Relaxed crystal structures

Rb2MoSe4 (Pnma), relaxed in r2SCAN+rVV10:
{"group": "Pnma", "cell": {"a": 9.978, "b": 7.208, "c": 12.711}, "sites": [["Rb", "4c", 0.0452, 0.25, 0.1584], ["Rb", "4c", 0.3394, 0.25, 0.8889], ["Mo", "4c", 0.2491, 0.25, 0.5732], ["Se", "4c", 0.2132, 0.25, 0.3935], ["Se", "4c", 0.4772, 0.25, 0.613], ["Se", "8d", 0.1479, 0.5074, 0.6455]]}

Tl2WSe4 (Pnma), relaxed in r2SCAN+rVV10:
{"group": "Pnma", "cell": {"a": 9.687, "b": 7.114, "c": 12.363}, "sites": [["Tl", "4c", 0.0536, 0.25, 0.137], ["Tl", "4c", 0.3524, 0.25, 0.8827], ["W", "4c", 0.2448, 0.25, 0.5605], ["Se", "4c", 0.2344, 0.25, 0.3732], ["Se", "4c", 0.4774, 0.25, 0.613], ["Se", "8d", 0.1302, 0.5109, 0.6246]]}

Tl2HgSe4 (I-4), relaxed in r2SCAN+rVV10:
{"group": "I-4", "cell": {"a": 5.882, "c": 11.84}, "sites": [["Hg", "2a", 0, 0, 0], ["Tl", "2b", 0, 0, 0.5], ["Tl", "2c", 0, 0.5, 0.25], ["Se", "8g", 0.2819, 0.2176, 0.1396]]}

Cs2ReSe4 (Pnma), relaxed in r2SCAN+rVV10:
{"group": "Pnma", "cell": {"a": 10.305, "b": 7.383, "c": 12.946}, "sites": [["Cs", "4c", 0.0396, 0.25, 0.1605], ["Cs", "4c", 0.3409, 0.25, 0.8987], ["Re", "4c", 0.2496, 0.25, 0.5823], ["Se", "4c", 0.2049, 0.25, 0.4083], ["Se", "4c", 0.4706, 0.25, 0.6134], ["Se", "8d", 0.1564, 0.5007, 0.6561]]}

Tl2TeSe4 (Cmcm), relaxed in r2SCAN+rVV10:
{"group": "Cmcm", "cell": {"a": 8.353, "b": 11.087, "c": 8.805}, "sites": [["Tl", "4c", 0, 0.4347, 0.25], ["Tl", "4c", 0, 0.7759, 0.25], ["Te", "4c", 0, 0.1133, 0.25], ["Se", "16h", 0.2406, 0.1055, 0.027]]}

Fr2PoSe4 (Cmcm), relaxed in r2SCAN+rVV10:
{"group": "Cmcm", "cell": {"a": 9.016, "b": 12.048, "c": 9.584}, "sites": [["Fr", "4c", 0, 0.4292, 0.25], ["Fr", "4c", 0, 0.7711, 0.25], ["Po", "4c", 0, 0.0988, 0.25], ["Se", "16h", 0.227, 0.0945, 0.036]]}

Tl2PoSe4 (I-42d), relaxed in r2SCAN+rVV10:
{"group": "I-42d", "cell": {"a": 8.695, "c": 11.214}, "sites": [["Tl", "8c", 0, 0, 0.3379], ["Po", "4a", 0, 0, 0], ["Se", "16e", 0.2299, 0.2379, 0.0192]]}

Tl2TeSe4 (C2/m), relaxed in r2SCAN+rVV10:
{"group": "C2/m", "cell": {"a": 11.002, "b": 8.374, "c": 5.107, "beta": 119.9}, "sites": [["Tl", "4i", 0.3213, 0, -0.026], ["Te", "2a", 0, 0, 0], ["Se", "8j", 0.0924, 0.2417, 0.4424]]}

Tl2PoSe4 (C2/m), relaxed in r2SCAN+rVV10:
{"group": "C2/m", "cell": {"a": 11.077, "b": 8.419, "c": 5.195, "beta": 120.63}, "sites": [["Tl", "4i", 0.3235, 0, -0.0329], ["Po", "2a", 0, 0, 0], ["Se", "8j", 0.0929, 0.246, 0.4468]]}

Tl2TeSe4 (Pmn21), relaxed in r2SCAN+rVV10:
{"group": "Pmn2_1", "cell": {"a": 8.276, "b": 5.139, "c": 9.732}, "sites": [["Tl", "2a", 0, 0.9956, 0.672], ["Tl", "2a", 0, 0.6919, 0.345], ["Te", "2a", 0, 0.1618, 0.0302], ["Se", "4b", 0.2455, 0.5075, 0.1151], ["Se", "4b", 0.2409, 0.8136, 0.9315]]}

Tl2PoSe4 (Pmc21), relaxed in r2SCAN+rVV10:
{"group": "Pmc2_1", "cell": {"a": 8.554, "b": 5.151, "c": 19.029}, "sites": [["Tl", "2b", 0.5, 0.3081, 0.084], ["Tl", "2b", 0.5, 0.6218, 0.9161], ["Tl", "2a", 0, 0.8212, 0.3062], ["Tl", "2a", 0, 0.1384, 0.1408], ["Po", "2a", 0, 0.501, -0.0161], ["Po", "2b", 0.5, 0.9445, 0.2429], ["Se", "4c", 0.239, 0.8465, 0.0335], ["Se", "4c", 0.2443, 0.1471, 0.9385], ["Se", "4c", 0.2547, 0.2956, 0.2874], ["Se", "4c", 0.2614, 0.596, 0.1918]]}
